Relaxed crystal structures

AlSiSe3 (P-31m), relaxed in r2SCAN:
{"group": "P-31m", "cell": {"a": 6.297, "c": 6.971}, "sites": [["Al", "2c", "1/3", "2/3", 0], ["Si", "2e", 0, 0, 0.1603], ["Se", "6k", 0.3535, 0, 0.2345]]}

SiSe (Cmc21), relaxed in r2SCAN:
{"group": "Cmc2_1", "cell": {"a": 3.511, "b": 14.623, "c": 3.99}, "sites": [["Si", "4a", 0, 0.0438, 0], ["Se", "4a", 0, 0.3549, 0.459]]}

SiSe (Pmna), relaxed in r2SCAN:
{"group": "Pmna", "cell": {"a": 6.984, "b": 8.022, "c": 3.977}, "sites": [["Si", "4g", 0.25, 0.0801, 0.25], ["Se", "4h", 0, 0.2631, 0.1724]]}

BaGa2SiSe6 (P1), relaxed in r2SCAN:
{"group": "P1", "cell": {"a": 6.471, "b": 6.572, "c": 6.723, "alpha": 98.9, "beta": 104.05, "gamma": 98.02}, "sites": [["Ba", "1a", 0, 0, 0], ["Ga", "1a", 0.5368, 0.3989, 0.8385], ["Ga", "1a", 0.7968, 0.5393, 0.4296], ["Si", "1a", 0.3799, 0.8293, 0.5711], ["Se", "1a", 0.1216, 0.6069, 0.3062], ["Se", "1a", 0.2471, 0.1343, 0.5923], ["Se", "1a", 0.437, 0.7428, 0.8925], ["Se", "1a", 0.5763, 0.2638, 0.1537], ["Se", "1a", 0.6944, 0.8806, 0.4776], ["Se", "1a", 0.8815, 0.4517, 0.7689]]}

Si2Se (Cmcm), relaxed in r2SCAN:
{"group": "Cmcm", "cell": {"a": 3.923, "b": 20.022, "c": 3.609}, "sites": [["Si", "4c", 0, 0.0361, 0.25], ["Si", "4c", 0, 0.6019, 0.25], ["Se", "4c", 0, 0.3253, 0.25]]}

Si2Se (Pmmn), relaxed in r2SCAN:
{"group": "Pmmn", "origin": 1, "cell": {"a": 5.513, "b": 3.895, "c": 6.42}, "sites": [["Si", "4f", 0.2135, 0, 0.1018], ["Se", "2b", 0, 0.5, 0.6344]]}

Si4Se3 (Pmmn), relaxed in r2SCAN:
{"group": "Pmmn", "origin": 1, "cell": {"a": 11.687, "b": 3.949, "c": 7.54}, "sites": [["Si", "4f", 0.1013, 0, 0.0149], ["Si", "4f", 0.3615, 0, 0.1524], ["Se", "4f", 0.1864, 0, 0.2907], ["Se", "2b", 0, 0.5, 0.6299]]}

Si2Se (Cmcm), relaxed in r2SCANh:
{"group": "Cmcm", "cell": {"a": 3.918, "b": 20.029, "c": 3.602}, "sites": [["Si", "4c", 0, 0.0361, 0.25], ["Si", "4c", 0, 0.6017, 0.25], ["Se", "4c", 0, 0.3257, 0.25]]}
